Relaxed structures from a DFT study of Gd in place of Hf paired with a vacancy of O at the 180° domain wall on (010) in polar orthorhombic (Pca21) HfO2

They can include metastable forms and reference structures, such as a clean host or a free molecule. Learned potentials proposed many of the starting structures, and made any amorphous part.

The defect with the wall at one place (GdHf71O143, charge +1), relaxed in r2SCAN+rVV10:
215
Lattice="5.0433 5.2312 0 -5.0433 5.2312 0 -0.0006 0.0002 45.3435" pbc="T T T"
O -1.323 1.547 0.007
O 1.216 3.772 0.013
O -1.305 4.079 0.014
O 3.738 4.079 0.014
O -3.844 6.303 0.007
O 1.199 6.303 0.007
O -1.323 6.779 0.007
O 1.216 9.003 0.013
Hf 0.019 2.528 1.21
Hf -2.502 5.324 1.21
Hf 2.541 5.324 1.21
Hf 0.019 7.759 1.21
O 1.748 1.895 2.237
O -0.774 5.957 2.237
O 4.269 5.957 2.237
O 1.748 7.127 2.237
O -0.834 3.37 2.84
O -3.356 4.482 2.84
O 1.687 4.482 2.84
O -0.834 8.601 2.84
Hf -2.574 2.771 3.873
Hf 2.469 2.771 3.873
Hf -0.052 5.081 3.873
Hf -0.052 10.312 3.873
O -1.306 1.411 4.87
O -3.827 6.441 4.87
O 1.216 6.441 4.87
O -1.306 6.642 4.87
O 1.23 3.832 5.251
O -1.292 4.021 5.251
O 3.751 4.021 5.251
O 1.229 9.063 5.251
Hf -0.038 2.454 6.21
Hf -2.56 5.398 6.209
Hf 2.483 5.398 6.21
Hf -0.038 7.685 6.21
O 1.786 1.925 7.211
O -0.736 5.927 7.211
O 4.308 5.927 7.211
O 1.786 7.157 7.211
O -0.728 3.305 7.929
O -3.249 4.547 7.93
O 1.794 4.547 7.929
O -0.727 8.536 7.93
Hf -2.558 2.789 8.885
Hf 2.486 2.789 8.885
Hf -0.037 5.063 8.885
Hf -0.036 10.295 8.886
O -1.304 1.39 9.872
O -3.827 6.462 9.874
O 1.216 6.463 9.871
O -1.305 6.622 9.872
O 1.235 3.843 10.28
O -1.286 4.008 10.281
O 3.757 4.009 10.282
O 1.235 9.075 10.282
Hf -0.035 2.45 11.209
Hf -2.556 5.403 11.211
Hf 2.484 5.404 11.208
Hf -0.036 7.68 11.21
O 1.793 1.923 12.223
O -0.722 5.924 12.217
O 4.31 5.931 12.225
O 1.795 7.157 12.221
O -0.705 3.299 12.948
O -3.225 4.55 12.947
O 1.816 4.553 12.943
O -0.707 8.531 12.946
Hf -2.534 2.785 13.886
Hf 2.501 2.791 13.888
Hf -0.017 5.062 13.889
Hf -0.021 10.294 13.884
O -1.283 1.394 14.91
O -3.821 6.456 14.888
O 1.233 6.46 14.887
O -1.295 6.62 14.876
O 1.252 3.835 15.285
O -1.262 4.01 15.3
O 3.779 4.024 15.297
O 1.257 9.071 15.287
Hf -0.017 2.454 16.225
Hf -2.552 5.393 16.203
Hf 2.499 5.411 16.228
Hf -0.015 7.69 16.205
O 1.797 1.899 17.228
O -0.752 5.947 17.22
O 4.27 5.972 17.34
O 1.788 7.156 17.255
O 1.793 4.527 17.91
O -0.682 8.551 17.93
O -0.689 3.283 17.977
O -3.195 4.519 17.963
Hf -0.027 5.096 18.848
Hf -2.492 2.771 18.929
Hf 2.562 2.78 18.852
Hf 0.048 10.293 18.93
O 1.27 6.426 19.854
O -3.773 6.486 19.9
O -1.245 6.683 19.919
O 1.281 3.85 20.215
O -1.241 1.405 20.29
O -1.237 4.074 20.261
O 3.787 4.089 20.268
O 1.278 9.028 20.292
Hf 2.366 5.328 21.19
Hf 0.085 2.625 21.257
Hf -2.519 5.39 21.27
Hf 0.006 7.675 21.303
O -0.743 5.909 22.26
O 1.787 7.007 22.308
O 1.531 1.693 22.407
O -0.918 8.613 22.795
O -3.153 4.383 22.87
O 1.662 4.399 22.85
O -0.756 3.125 22.973
Hf -2.572 2.745 24.022
Hf 2.465 2.766 24.039
Hf -0.053 5.059 24.007
Gd 0.04 10.356 23.974
O 1.239 6.399 24.948
O -1.239 6.637 24.907
O -1.31 1.453 25.032
O -3.712 6.516 25.1
O 1.184 3.837 25.304
O -1.316 4.044 25.304
O 3.675 3.947 25.366
O 1.233 9.034 25.355
Hf -0.04 2.477 26.39
Hf -2.548 5.376 26.402
Hf 2.479 5.376 26.364
Hf -0.06 7.703 26.361
O -0.831 5.994 27.376
O 4.205 5.98 27.392
O 1.679 7.091 27.383
O 1.654 1.843 27.475
O -0.826 3.373 27.97
O -3.323 4.496 27.993
O 1.708 4.491 27.967
O -0.788 8.577 27.993
Hf -2.529 2.703 29.031
Hf 0.007 5.147 29.037
Hf 0.013 10.392 29.042
Hf 2.538 2.716 29.05
O -1.289 1.48 30.195
O 1.173 3.694 30.221
O -1.344 4.166 30.225
O 3.702 4.182 30.233
O -3.818 6.385 30.249
O 1.234 6.382 30.202
O -1.286 6.699 30.206
O 1.174 8.918 30.23
Hf -0.142 2.704 31.46
Hf -2.665 5.134 31.47
Hf 2.37 5.147 31.468
Hf -0.148 7.944 31.468
O -1.862 3.342 32.463
O 3.173 3.345 32.46
O 0.657 4.5 32.463
O 0.661 9.726 32.473
O -1.763 6.006 33.043
O 3.283 6.003 33.041
O 0.763 7.07 33.035
O 0.752 1.847 33.051
Hf -0.049 0.154 34.125
Hf -0.051 5.383 34.122
Hf -2.575 7.696 34.122
Hf 2.472 7.696 34.122
O 1.189 3.817 35.092
O -1.332 4.032 35.09
O 3.711 4.032 35.089
O 1.19 9.047 35.093
O -1.322 1.405 35.466
O -3.842 6.444 35.469
O 1.2 6.443 35.462
O -1.321 6.636 35.464
Hf -0.066 2.781 36.462
Hf -2.587 5.068 36.462
Hf 2.456 5.069 36.461
Hf -0.066 8.011 36.461
O -1.882 3.311 37.438
O 3.16 3.312 37.436
O 0.638 4.538 37.437
O 0.639 9.769 37.437
O 0.643 1.92 38.142
O -1.878 5.93 38.142
O 3.165 5.93 38.142
O 0.644 7.15 38.141
Hf -0.062 0.164 39.134
Hf -0.062 5.396 39.134
Hf -2.584 7.685 39.134
Hf 2.459 7.685 39.134
O 1.196 3.829 40.112
O -1.325 4.021 40.112
O 3.718 4.021 40.112
O 1.196 9.06 40.112
O -1.323 1.414 40.488
O -3.845 6.436 40.488
O 1.198 6.436 40.488
O -1.323 6.645 40.488
Hf -0.049 2.769 41.471
Hf -2.571 5.081 41.472
Hf 2.472 5.081 41.472
Hf -0.049 8.001 41.471
O -1.777 3.378 42.528
O -4.298 4.472 42.528
O 0.745 4.471 42.528
O -1.777 8.609 42.528
O 0.664 1.891 43.119
O -1.857 5.959 43.119
O 3.186 5.959 43.119
O 0.664 7.122 43.119
Hf 2.388 2.528 44.132
Hf -0.134 5.323 44.132
Hf 4.91 5.323 44.132
Hf 2.388 7.759 44.132
